Relaxed point defects in YNbSe2O8 (Cmce)

Each is one defect in a periodic cell, named by the atoms that it adds and removes. Nearby atoms may have rearranged, and its site needn't be the most stable one. Unless it was free, the lattice is the bulk crystal's, which may come from another functional.

Rh in place of one Se atom (Nb16O128RhSe31Y16, charge +2, atomic moments summing to 0.9 μB), loosely relaxed in r2SCAN:
192
Lattice="7.5825 -7.9638 0 -7.5825 -7.9638 0 0 0 -21.5733" pbc="T T T"
O -1.341 -9.907 -20.409
O 1.341 -9.907 -20.409
O -5.141 -5.931 -20.403
O -2.454 -5.925 -20.413
O 2.454 -5.926 -20.414
O 5.141 -5.931 -20.403
O -1.337 -1.939 -20.426
O 1.337 -1.939 -20.426
O 0 -15.352 -20.264
O -3.791 -11.347 -20.334
O 3.791 -11.347 -20.334
O 0 -7.358 -20.332
O 0 -12.038 -20.194
O -3.796 -8.054 -20.176
O 3.796 -8.055 -20.177
O 0 -4.068 -20.186
Se 0 -10.456 -19.486
Se -3.792 -6.466 -19.487
Se 3.792 -6.466 -19.487
Se 0 -2.479 -19.492
Se -3.765 -10.697 -18.761
Se 3.765 -10.697 -18.761
Se 0 -6.699 -18.768
Se -0.001 -14.628 -18.726
O -2.455 -11.663 -18.164
O 2.456 -11.663 -18.164
O -2.434 -3.576 -18.159
O 2.434 -3.576 -18.159
O -1.323 -7.627 -18.143
O 1.322 -7.627 -18.143
O -6.298 -7.575 -18.023
O 6.298 -7.576 -18.023
O 0 -11.879 -16.704
O -3.785 -7.969 -16.722
O 3.784 -7.969 -16.723
O 0 -3.918 -16.714
Nb -1.907 -11.899 -16.183
Nb 1.907 -11.899 -16.183
Nb -1.819 -7.912 -16.166
Nb 1.819 -7.912 -16.166
O -2.111 -5.743 -16.167
O 2.111 -5.743 -16.167
Nb -1.9 -3.929 -16.187
Nb 1.9 -3.929 -16.187
O -2.026 -13.735 -16.052
O 2.026 -13.734 -16.052
O -1.677 -9.721 -16.149
O 1.677 -9.721 -16.149
Nb -5.538 -7.892 -16.148
Nb 5.536 -7.893 -16.148
O -1.589 -1.689 -16.044
O 1.589 -1.688 -16.044
O -3.786 -11.507 -15.756
O 3.786 -11.507 -15.756
O 0 -7.513 -15.673
O 0 -15.264 -14.925
O -1.327 -11.684 -14.201
O 1.327 -11.684 -14.201
O -4.987 -7.772 -14.177
O 4.984 -7.774 -14.179
O -2.394 -7.708 -14.198
O 2.393 -7.708 -14.197
O -1.326 -3.767 -14.204
O 1.326 -3.767 -14.204
Se 0 -10.759 -13.604
Se -3.709 -6.77 -13.581
Se 3.709 -6.77 -13.581
Se 0 -2.822 -13.619
Rh 0.002 -14.709 -13.191
Se -3.773 -10.505 -12.889
Se 3.774 -10.505 -12.889
Se 0 -6.518 -12.857
O -1.386 -14.075 -12.204
O 1.387 -14.072 -12.202
O 0 -8.105 -12.155
O -3.814 -4.134 -12.199
O 3.815 -4.135 -12.199
O 0.001 -0.327 -12.129
O 0.001 -11.428 -12.034
O -5.114 -9.977 -11.96
O -2.439 -9.959 -11.952
O 2.44 -9.959 -11.951
O 5.115 -9.977 -11.961
O -3.74 -7.395 -12.005
O 3.74 -7.395 -12.005
O 0 -3.431 -12.029
O -1.342 -5.979 -11.933
O 1.342 -5.979 -11.933
Y -1.862 -11.963 -10.788
Y 1.863 -11.962 -10.787
Y -5.653 -8.028 -10.801
Y 5.654 -8.026 -10.803
Y -1.869 -4.018 -10.761
Y 1.87 -4.018 -10.761
Y -1.91 -8.004 -10.722
Y 1.911 -8.004 -10.722
O -5.136 -6.031 -9.723
O 5.137 -6.03 -9.724
O 0.001 -12.662 -9.612
O -1.326 -10.044 -9.602
O 1.327 -10.043 -9.601
O -3.799 -8.624 -9.554
O 3.8 -8.624 -9.554
O -2.47 -6.034 -9.597
O 2.471 -6.034 -9.597
O 0 -4.648 -9.56
O -1.33 -2.055 -9.614
O 1.331 -2.055 -9.614
O 0 -15.845 -9.399
O -3.768 -11.873 -9.382
O 3.77 -11.873 -9.381
O 0 -7.918 -9.321
Se -3.837 -5.506 -8.708
Se 3.839 -5.506 -8.709
Se 0 -1.498 -8.679
Se 0 -9.515 -8.641
Se 0.001 -13.201 -7.976
Se -3.81 -9.181 -7.937
Se 3.809 -9.181 -7.937
Se 0 -5.19 -7.938
O -1.329 -12.244 -7.442
O 1.331 -12.243 -7.442
O -5.127 -8.205 -7.403
O -2.466 -8.237 -7.407
O 2.466 -8.237 -7.408
O 5.126 -8.205 -7.402
O -1.328 -4.228 -7.409
O 1.329 -4.228 -7.41
O -0.001 -8.164 -5.918
O -3.79 -4.181 -5.936
O 3.792 -4.182 -5.937
O -0.001 -0.191 -5.904
Nb -1.895 -11.965 -5.432
Nb 1.9 -11.965 -5.433
O -1.885 -10.14 -5.437
O 1.886 -10.14 -5.438
Nb -5.69 -7.977 -5.402
Nb -1.898 -7.978 -5.415
Nb 1.893 -7.978 -5.417
Nb 5.684 -7.977 -5.4
O -5.674 -6.152 -5.404
O -1.897 -6.151 -5.429
O 1.897 -6.152 -5.43
O 5.673 -6.152 -5.403
Nb -1.894 -3.994 -5.416
Nb 1.9 -3.994 -5.418
O -1.898 -2.167 -5.414
O 1.899 -2.167 -5.415
O 0.001 -12.159 -4.945
O -3.789 -8.17 -4.908
O 3.787 -8.17 -4.908
O 0.001 -4.182 -4.92
O -2.46 -12.179 -3.433
O 2.461 -12.179 -3.433
O -6.253 -8.215 -3.409
O -1.333 -8.217 -3.422
O 1.331 -8.217 -3.423
O 6.252 -8.215 -3.408
O -2.462 -4.237 -3.426
O 2.463 -4.237 -3.427
Se -0.001 -9.159 -2.862
Se -3.8 -5.169 -2.867
Se 3.801 -5.17 -2.867
Se 0 -1.196 -2.849
Se 0 -13.417 -2.129
Se -3.792 -9.43 -2.129
Se 3.791 -9.43 -2.129
Se 0 -5.455 -2.127
O 0 -11.825 -1.44
O -3.794 -7.842 -1.427
O 3.794 -7.842 -1.427
O 0 -3.864 -1.437
O 0 -8.566 -1.257
O -3.795 -4.58 -1.261
O 3.795 -4.58 -1.261
O -1.33 -13.954 -1.181
O 1.33 -13.954 -1.181
O -5.125 -9.97 -1.19
O -2.461 -9.968 -1.184
O 2.46 -9.968 -1.184
O 5.125 -9.97 -1.19
O -1.332 -5.99 -1.182
O 1.332 -5.99 -1.182
O 0 -0.6 -1.245
Y -1.923 -11.929 -0.037
Y 1.923 -11.929 -0.037
Y -5.718 -7.95 -0.031
Y -1.869 -7.951 -0.038
Y 1.869 -7.951 -0.038
Y 5.717 -7.95 -0.032
Y -1.923 -3.963 -0.036
Y 1.923 -3.963 -0.036

Sn in place of one Nb atom (Nb15O128Se32SnY16, charge -1), relaxed in r2SCAN:
192
Lattice="7.5825 -7.9638 0 -7.5825 -7.9638 0 0 0 -21.5733" pbc="T T T"
Y -1.857 -7.954 -21.553
Y -1.915 -11.933 -21.546
Y 1.939 -11.937 -21.537
Y -5.711 -7.952 -21.534
Y 1.872 -7.953 -21.544
Y 5.725 -7.952 -21.534
Y -1.915 -3.972 -21.545
Y 1.938 -3.977 -21.546
O -1.325 -9.915 -20.379
O 1.33 -9.918 -20.412
O -5.119 -5.938 -20.363
O -2.466 -5.941 -20.423
O 2.453 -5.943 -20.37
O 5.108 -5.931 -20.409
O 1.331 -1.96 -20.403
O -0.004 -15.279 -20.348
O -3.78 -11.304 -20.348
O 3.798 -11.319 -20.327
O -0.003 -7.335 -20.337
O -1.331 -1.96 -20.346
O 0.009 -4.088 -20.151
O 0.009 -12.045 -20.142
O -3.78 -8.07 -20.15
O 3.794 -8.066 -20.141
Se 0.016 -10.455 -19.446
Se -3.77 -6.484 -19.444
Se 3.798 -6.477 -19.438
Se 0.022 -2.506 -19.434
Se 0.013 -14.758 -18.711
Se -3.785 -10.765 -18.718
Se 3.844 -10.791 -18.694
Se 0.022 -6.77 -18.715
O -2.461 -11.736 -18.191
O 2.43 -11.631 -18.171
O -6.299 -7.825 -18.207
O 1.287 -7.802 -18.183
O 6.194 -7.678 -18.216
O -1.371 -7.635 -18.181
O -2.515 -3.919 -18.178
O 2.47 -3.76 -18.207
O -0.007 -11.8 -16.711
O -3.793 -7.836 -16.699
O 3.737 -7.769 -16.671
O -0.045 -3.892 -16.731
O 5.583 -9.836 -16.385
O -1.917 -13.802 -16.156
O 1.869 -13.795 -16.204
Nb -1.842 -11.979 -16.207
Nb 1.95 -11.937 -16.158
O -1.876 -9.821 -16.201
Nb -1.953 -7.991 -16.198
Nb 5.667 -8.011 -16.214
Sn -5.731 -7.921 -16.156
Nb 1.852 -7.926 -16.157
O 1.863 -5.795 -16.237
Nb -1.831 -4.007 -16.183
Nb 1.96 -3.907 -16.156
O 1.828 -9.788 -16.101
O 1.815 -1.943 -16.087
O -1.982 -5.823 -16.013
O -0.099 -15.809 -15.658
O -3.777 -11.803 -15.664
O 3.757 -11.758 -15.656
O -0.041 -7.746 -15.675
O 1.31 -11.756 -14.174
O -1.339 -11.704 -14.184
O -2.497 -7.85 -14.164
O 5.066 -7.838 -14.199
O 1.269 -3.917 -14.157
O -1.352 -3.569 -14.197
O -5.165 -7.724 -14.116
O 2.409 -7.671 -14.146
Se 0.005 -10.764 -13.656
Se -3.78 -6.816 -13.66
Se 3.81 -6.797 -13.659
Se 0.085 -2.785 -13.645
Se 0.012 -14.449 -12.922
Se -3.77 -10.471 -12.926
Se 3.812 -10.452 -12.915
Se 0.029 -6.476 -12.926
O 0.011 -8.064 -12.219
O -3.778 -4.082 -12.227
O 3.806 -4.092 -12.216
O 0.002 -0.105 -12.212
O -1.336 -13.906 -12.001
O 1.319 -13.898 -11.951
O 0 -11.307 -12.028
O -5.12 -9.931 -12.003
O -2.46 -9.923 -11.959
O 2.461 -9.921 -11.989
O -3.776 -7.313 -12.012
O 3.803 -7.334 -12.027
O -1.323 -5.928 -12.012
O 0.004 -3.338 -12.019
O 5.112 -9.914 -11.93
O 1.329 -5.939 -11.936
Y -1.854 -11.94 -10.817
Y 1.876 -11.934 -10.826
Y -5.64 -7.955 -10.834
Y 1.939 -7.956 -10.821
Y 5.668 -7.951 -10.809
Y -1.913 -7.947 -10.829
Y -1.85 -3.97 -10.824
Y 1.878 -3.975 -10.816
O 0.011 -12.531 -9.557
O -1.33 -9.968 -9.63
O 1.343 -9.971 -9.642
O 3.8 -8.55 -9.552
O -3.78 -8.546 -9.559
O -5.117 -5.987 -9.63
O -2.44 -5.985 -9.646
O 2.468 -5.989 -9.619
O 5.141 -5.988 -9.636
O 0.011 -4.567 -9.555
O -1.321 -2.004 -9.617
O 1.353 -2.005 -9.646
O 0.02 -15.802 -9.398
O -3.777 -11.822 -9.396
O 3.803 -11.821 -9.404
O 0.012 -7.841 -9.399
Se 0.011 -9.428 -8.703
Se -3.775 -5.444 -8.707
Se 3.808 -5.444 -8.696
Se 0.025 -1.461 -8.7
Se 0.02 -13.129 -7.958
Se -3.774 -9.147 -7.962
Se 3.808 -9.146 -7.953
Se 0.017 -5.167 -7.957
O -1.327 -12.213 -7.389
O 1.336 -12.173 -7.388
O -5.121 -8.23 -7.391
O -2.458 -8.192 -7.387
O 2.461 -8.228 -7.387
O 5.123 -8.187 -7.384
O -1.328 -4.25 -7.389
O 1.335 -4.212 -7.387
O 0.002 -8.1 -5.906
O -3.786 -4.121 -5.907
O 3.797 -4.119 -5.906
O 0.001 -0.139 -5.904
Nb -1.877 -11.946 -5.394
Nb 1.908 -11.945 -5.393
O -1.839 -10.121 -5.394
O 1.843 -10.122 -5.36
Nb -5.679 -7.964 -5.399
Nb -1.894 -7.963 -5.39
Nb 1.903 -7.964 -5.396
Nb 5.689 -7.963 -5.386
O -5.633 -6.14 -5.398
O -1.951 -6.139 -5.356
O 1.951 -6.14 -5.392
O 5.632 -6.139 -5.353
Nb -1.878 -3.981 -5.396
Nb 1.908 -3.981 -5.393
O -1.842 -2.157 -5.397
O 1.842 -2.157 -5.358
O 0.006 -12.183 -4.902
O -3.789 -8.201 -4.903
O 3.793 -8.202 -4.9
O 0.005 -4.218 -4.903
O -2.459 -12.154 -3.398
O 2.468 -12.193 -3.399
O -6.254 -8.171 -3.399
O -1.325 -8.209 -3.398
O 1.33 -8.177 -3.399
O 6.256 -8.213 -3.394
O -2.459 -4.186 -3.399
O 2.468 -4.225 -3.398
Se 0.015 -9.14 -2.837
Se -3.771 -5.153 -2.835
Se 3.809 -5.155 -2.837
Se 0.018 -1.174 -2.832
Se 0.017 -13.411 -2.084
Se -3.787 -9.428 -2.09
Se 3.808 -9.429 -2.083
Se 0.013 -5.444 -2.094
O 0.014 -11.823 -1.39
O -3.788 -7.841 -1.394
O 3.802 -7.84 -1.39
O 0.01 -3.858 -1.395
O -1.328 -13.951 -1.162
O -5.125 -9.97 -1.161
O -2.451 -9.969 -1.154
O 2.465 -9.97 -1.16
O 0.009 -8.556 -1.233
O -1.33 -5.986 -1.172
O 1.343 -5.989 -1.151
O -3.782 -4.567 -1.232
O 3.801 -4.574 -1.233
O 0.008 -0.589 -1.228
O 1.349 -13.952 -1.142
O 5.137 -9.968 -1.134

Sn in place of one Nb atom (Nb15O128Se32SnY16, charge +1), loosely relaxed in r2SCAN:
192
Lattice="7.5825 -7.9638 0 -7.5825 -7.9638 0 0 0 -21.5733" pbc="T T T"
O 1.309 -9.927 -20.46
O 1.316 -1.955 -20.462
O -1.368 -9.947 -20.397
O -2.449 -5.956 -20.413
O 5.118 -5.953 -20.434
O -5.127 -5.937 -20.413
O 2.435 -5.946 -20.405
O -1.355 -1.973 -20.387
O 0.004 -15.333 -20.341
O -3.813 -11.397 -20.282
O 3.787 -11.349 -20.347
O -0.016 -7.395 -20.34
O 0 -12.064 -20.184
O -3.8 -8.077 -20.21
O 3.781 -8.077 -20.184
O 0.014 -4.092 -20.172
Se 0.002 -10.474 -19.496
Se -3.792 -6.499 -19.495
Se 3.785 -6.489 -19.495
Se 0.014 -2.498 -19.486
Se 0.023 -14.716 -18.754
Se 3.855 -10.718 -18.77
Se -3.701 -10.649 -18.756
Se -0.036 -6.791 -18.75
O 2.438 -11.511 -18.168
O -6.243 -7.708 -18.177
O -1.354 -7.741 -18.163
O 1.308 -7.708 -18.162
O 6.246 -7.655 -18.175
O -2.485 -3.802 -18.182
O -2.484 -11.69 -18.112
O 2.419 -3.345 -18.063
O -3.75 -8.182 -16.757
O 3.722 -7.913 -16.784
O -0.015 -11.882 -16.719
O 0.013 -3.947 -16.705
O 5.753 -9.802 -16.278
Nb 5.532 -8.004 -16.276
O 2.112 -5.787 -16.254
O 2.048 -13.679 -16.233
Nb 1.824 -11.819 -16.226
Nb -1.913 -8.026 -16.18
Nb 1.791 -7.925 -16.152
Sn -5.561 -7.672 -16.202
O -2.124 -5.841 -16.16
Nb -1.99 -4.016 -16.172
Nb 1.845 -4.016 -16.218
O -1.931 -13.806 -16.073
Nb -1.961 -11.957 -16.113
O -1.609 -9.82 -16.057
O 1.698 -9.753 -16.078
O -3.804 -11.564 -15.71
O 3.779 -11.61 -15.709
O -0.011 -7.533 -15.73
O 0.811 -1.246 -15.73
O -0.015 -15.877 -15.592
O 5.05 -7.831 -14.255
O 1.379 -3.584 -14.281
O -1.318 -11.769 -14.158
O 1.321 -11.707 -14.212
O -2.432 -7.777 -14.2
O -5.065 -7.609 -14.175
O 2.43 -7.646 -14.214
O -1.285 -3.748 -14.248
Se -0.007 -10.781 -13.605
Se -3.693 -6.752 -13.586
Se 3.824 -6.798 -13.626
Se -0.015 -2.751 -13.629
Se 0.037 -14.471 -12.87
Se -3.77 -10.47 -12.867
Se 3.808 -10.485 -12.872
Se 0.032 -6.505 -12.864
O 0.031 -8.095 -12.176
O -3.773 -4.111 -12.181
O 3.801 -4.104 -12.191
O 0.032 -0.131 -12.179
O 0.038 -3.453 -12.07
O -1.332 -13.943 -11.973
O 0.028 -11.373 -12.011
O 5.16 -9.953 -11.952
O -3.743 -7.38 -12.005
O 3.807 -7.411 -12.041
O -1.323 -5.974 -11.951
O 1.349 -13.921 -11.91
O -2.422 -9.951 -11.936
O -5.101 -9.931 -11.929
O 2.476 -9.943 -11.935
O 1.363 -5.964 -11.927
Y -1.847 -11.973 -10.765
Y -5.629 -7.971 -10.753
Y 5.684 -7.986 -10.761
Y -1.837 -4.001 -10.771
Y 1.888 -3.99 -10.759
Y 1.894 -11.962 -10.739
Y -1.894 -7.991 -10.738
Y 1.946 -7.981 -10.743
O -1.304 -10.009 -9.594
O 1.357 -10.003 -9.588
O -5.09 -6.012 -9.586
O -2.427 -6.017 -9.599
O 2.48 -6.014 -9.595
O 5.137 -6.022 -9.616
O -1.301 -2.036 -9.615
O 1.354 -2.03 -9.6
O 0.015 -12.591 -9.543
O -3.769 -8.605 -9.541
O 3.815 -8.605 -9.548
O 0.021 -4.613 -9.547
O 0.021 -15.829 -9.358
O -3.765 -11.85 -9.363
O 3.829 -11.847 -9.361
O 0.024 -7.878 -9.346
Se -3.752 -5.468 -8.654
Se 3.816 -5.473 -8.661
Se 0.021 -1.49 -8.661
Se 0.022 -9.467 -8.646
Se 0.015 -13.142 -7.924
Se -3.779 -9.159 -7.923
Se 3.806 -9.16 -7.929
Se 0.018 -5.173 -7.93
O -1.323 -12.195 -7.39
O 1.336 -12.172 -7.388
O -5.111 -8.204 -7.391
O -2.451 -8.2 -7.388
O 2.475 -8.203 -7.396
O 5.135 -8.203 -7.394
O -1.319 -4.227 -7.392
O 1.338 -4.208 -7.389
O 0.007 -8.141 -5.897
O -3.784 -4.157 -5.894
O 3.799 -4.16 -5.893
O 0.007 -0.177 -5.897
Nb -1.888 -11.938 -5.395
Nb 1.903 -11.934 -5.391
O -1.885 -10.115 -5.398
O 1.898 -10.11 -5.386
Nb -5.684 -7.952 -5.397
Nb -1.892 -7.955 -5.393
Nb 1.9 -7.952 -5.402
Nb 5.69 -7.955 -5.395
O -5.677 -6.128 -5.396
O -1.891 -6.131 -5.386
O 1.905 -6.129 -5.401
O 5.692 -6.132 -5.388
Nb -1.886 -3.974 -5.396
Nb 1.903 -3.97 -5.393
O -1.883 -2.15 -5.397
O 1.901 -2.147 -5.385
O 0.007 -12.127 -4.89
O -3.786 -8.146 -4.894
O 3.797 -8.146 -4.898
O 0.008 -4.164 -4.89
O -2.456 -12.179 -3.393
O 2.469 -12.178 -3.394
O -6.251 -8.19 -3.397
O -1.33 -8.211 -3.398
O 1.332 -8.183 -3.399
O 6.252 -8.204 -3.4
O -2.452 -4.211 -3.395
O 2.465 -4.219 -3.395
Se 0.012 -9.153 -2.867
Se -3.782 -5.168 -2.86
Se 3.797 -5.171 -2.857
Se 0.004 -1.188 -2.863
Se -0.005 -13.425 -2.133
Se -3.79 -9.455 -2.14
Se 3.799 -9.446 -2.132
Se -0.001 -5.462 -2.131
O -3.79 -7.862 -1.452
O -0.009 -11.837 -1.431
O 3.796 -7.858 -1.431
O -0.003 -3.875 -1.428
O -1.332 -13.972 -1.189
O 1.329 -13.962 -1.191
O -5.125 -9.987 -1.199
O -2.472 -9.994 -1.175
O 2.46 -9.985 -1.201
O 5.122 -9.989 -1.178
O -0.001 -8.598 -1.248
O -1.332 -6.007 -1.189
O 1.328 -6.003 -1.185
O -3.785 -4.612 -1.241
O 3.79 -4.61 -1.239
O -0.004 -0.627 -1.247
Y -5.718 -7.96 -0.051
Y -1.929 -11.958 -0.03
Y 1.923 -11.943 -0.044
Y -1.871 -7.975 -0.049
Y 1.863 -7.965 -0.041
Y 5.716 -7.973 -0.029
Y -1.919 -3.989 -0.026
Y 1.92 -3.979 -0.034

Sn in place of one Nb atom (Nb15O128Se32SnY16, atomic moments summing to 0.8 μB), relaxed in r2SCAN:
192
Lattice="7.5825 -7.9638 0 -7.5825 -7.9638 0 0 0 -21.5733" pbc="T T T"
Y 1.87 -7.962 -21.57
O -3.777 -11.336 -20.354
O -1.328 -9.928 -20.41
O 1.34 -9.929 -20.407
O -2.455 -5.95 -20.413
O -5.121 -5.945 -20.404
O 2.461 -5.944 -20.402
O 5.124 -5.943 -20.41
O -1.332 -1.971 -20.395
O 1.337 -1.969 -20.408
O -0.005 -15.325 -20.346
O 3.8 -11.344 -20.331
O 0 -7.361 -20.338
O 0.007 -12.058 -20.171
O -3.787 -8.078 -20.177
O 3.794 -8.075 -20.162
O 0.007 -4.1 -20.172
Se 0.006 -10.472 -19.471
Se -3.786 -6.493 -19.471
Se 3.795 -6.486 -19.464
Se 0.008 -2.516 -19.469
Se -3.768 -10.736 -18.757
Se -0.008 -14.752 -18.733
Se 3.833 -10.77 -18.723
Se 0.004 -6.789 -18.726
O -2.441 -11.681 -18.182
O 2.474 -11.67 -18.156
O -6.264 -7.741 -18.201
O -1.333 -7.728 -18.176
O 1.336 -7.741 -18.186
O 6.228 -7.726 -18.186
O -2.464 -3.818 -18.175
O 2.491 -3.711 -18.179
O 0.022 -11.776 -16.71
O -3.759 -7.828 -16.715
O 0.029 -3.938 -16.685
O 3.755 -7.689 -16.64
O 5.639 -9.818 -16.285
O -1.869 -13.787 -16.199
O 1.9 -13.742 -16.169
Nb -1.801 -11.967 -16.221
O -5.704 -9.803 -16.155
O 1.87 -9.789 -16.162
Nb -1.945 -7.984 -16.191
Nb 1.88 -7.952 -16.174
Nb 5.713 -7.985 -16.176
Sn -5.699 -7.799 -16.171
O 1.896 -5.775 -16.184
Nb -1.835 -4.005 -16.192
Nb 1.963 -3.699 -16.15
Nb 1.974 -11.892 -16.146
O -1.868 -9.817 -16.113
O -1.961 -5.818 -16.124
O -3.795 -11.867 -15.675
O 3.799 -11.75 -15.652
O 0.005 -7.677 -15.716
O -0.06 -15.786 -15.639
O -1.313 -11.754 -14.196
O 1.332 -11.685 -14.181
O -2.453 -7.753 -14.175
O 5.097 -7.772 -14.186
O 2.431 -7.726 -14.164
O -1.334 -3.69 -14.194
O 1.312 -3.746 -14.164
O -5.123 -7.737 -14.144
Se -0.02 -10.764 -13.629
Se -3.782 -6.796 -13.624
Se 3.786 -6.801 -13.633
Se 0.006 -2.774 -13.599
Se 0.001 -14.461 -12.888
Se -3.789 -10.483 -12.889
Se 3.795 -10.475 -12.886
Se 0.003 -6.492 -12.893
O 0.001 -8.081 -12.196
O -3.789 -4.1 -12.191
O 3.793 -4.105 -12.19
O 0 -0.119 -12.186
O -1.336 -13.919 -11.954
O -0.006 -11.344 -12.024
O -5.124 -9.941 -11.952
O -2.453 -9.94 -11.957
O 2.457 -9.937 -11.951
O -3.782 -7.365 -12.009
O 3.791 -7.368 -12.019
O -1.331 -5.949 -11.954
O -0.01 -3.378 -12.004
O 1.331 -13.914 -11.948
O 5.126 -9.935 -11.942
O 1.333 -5.951 -11.947
Y -1.866 -11.957 -10.779
Y 1.867 -11.952 -10.784
Y -5.653 -7.97 -10.785
Y -1.921 -7.969 -10.785
Y 1.926 -7.971 -10.787
Y 5.658 -7.969 -10.78
Y -1.87 -3.991 -10.772
Y 1.868 -3.992 -10.778
O 0.004 -12.564 -9.551
O -1.332 -9.988 -9.613
O 1.333 -9.988 -9.61
O -3.786 -8.583 -9.55
O -5.124 -6.007 -9.609
O -2.458 -6.007 -9.605
O 2.461 -6.007 -9.608
O 5.126 -6.006 -9.606
O -1.331 -2.023 -9.605
O 1.335 -2.024 -9.609
O 3.794 -8.582 -9.55
O 0.004 -4.603 -9.547
O 0.003 -15.82 -9.374
O -3.79 -11.84 -9.373
O 3.789 -11.84 -9.371
O 0.002 -7.857 -9.376
Se 0 -9.442 -8.674
Se -3.794 -5.463 -8.67
Se 3.791 -5.461 -8.669
Se 0.003 -1.477 -8.67
Se -0.002 -13.146 -7.943
Se -3.791 -9.164 -7.942
Se 3.791 -9.163 -7.942
Se -0.001 -5.184 -7.939
O -1.326 -12.189 -7.397
O 1.332 -12.206 -7.383
O -5.115 -8.208 -7.394
O -2.458 -8.223 -7.383
O 2.466 -8.209 -7.394
O 5.123 -8.22 -7.385
O -1.326 -4.227 -7.395
O 1.332 -4.242 -7.382
O 0.009 -8.028 -5.933
O -3.784 -4.047 -5.933
O 3.798 -4.045 -5.934
O 0.009 -0.064 -5.932
Nb -1.971 -11.928 -5.431
Nb 1.808 -11.941 -5.365
O -1.756 -10.106 -5.376
O 1.832 -10.108 -5.388
Nb -1.981 -7.958 -5.365
Nb 5.601 -7.958 -5.366
Nb -5.761 -7.947 -5.428
Nb 1.822 -7.947 -5.429
O -5.546 -6.125 -5.371
O -1.958 -6.125 -5.39
O 2.036 -6.124 -5.373
O 5.624 -6.125 -5.392
Nb -1.971 -3.964 -5.43
Nb 1.809 -3.976 -5.364
O -1.757 -2.142 -5.381
O 1.833 -2.143 -5.386
O 0.005 -12.201 -4.891
O -3.784 -8.217 -4.89
O 3.798 -8.218 -4.89
O 0.005 -4.235 -4.89
O -2.465 -12.166 -3.416
O 2.469 -12.153 -3.397
O -6.256 -8.181 -3.412
O -1.318 -8.17 -3.399
O 1.329 -8.183 -3.413
O 6.26 -8.174 -3.4
O -2.465 -4.198 -3.414
O 2.469 -4.192 -3.398
Se 0.002 -9.136 -2.859
Se -3.791 -5.152 -2.86
Se 3.792 -5.156 -2.861
Se 0 -1.173 -2.858
Se 0.006 -13.422 -2.114
Se -3.791 -9.436 -2.114
Se 3.794 -9.436 -2.109
Se 0.005 -5.456 -2.114
O 0.008 -11.832 -1.419
O -3.79 -7.848 -1.418
O 3.793 -7.848 -1.412
O 0.005 -3.867 -1.418
O -1.33 -13.961 -1.177
O 1.339 -13.961 -1.173
O -5.123 -9.977 -1.173
O -2.453 -9.977 -1.179
O 2.461 -9.978 -1.171
O 5.127 -9.978 -1.168
O 0.009 -8.568 -1.246
O -1.33 -5.996 -1.178
O 1.338 -5.997 -1.173
O -3.784 -4.585 -1.246
O 3.799 -4.588 -1.248
O 0.004 -0.606 -1.245
Y -1.915 -11.946 -0.013
Y 1.932 -11.945 -0.003
Y -5.716 -7.961 -0.001
Y -1.861 -7.963 -0.009
Y 5.718 -7.963 -0.001
Y -1.919 -3.985 -0.007
Y 1.931 -3.984 -0.008
